Relaxed crystal structures

Ga4SnBi2Te (I-42m), relaxed in HSE06+D3:
{"group": "I-42m", "cell": {"a": 6.177, "c": 12.404}, "sites": [["Ga", "8i", 0.2418, 0.2418, 0.1228], ["Sn", "2a", 0, 0, 0], ["Bi", "4d", 0, 0.5, 0.25], ["Te", "2b", 0, 0, 0.5]]}

Ga4PbSb2Te (I-42m), relaxed in HSE06+D3:
{"group": "I-42m", "cell": {"a": 6.11, "c": 12.278}, "sites": [["Ga", "8i", 0.2448, 0.2448, 0.1276], ["Pb", "2a", 0, 0, 0], ["Sb", "4d", 0, 0.5, 0.25], ["Te", "2b", 0, 0, 0.5]]}
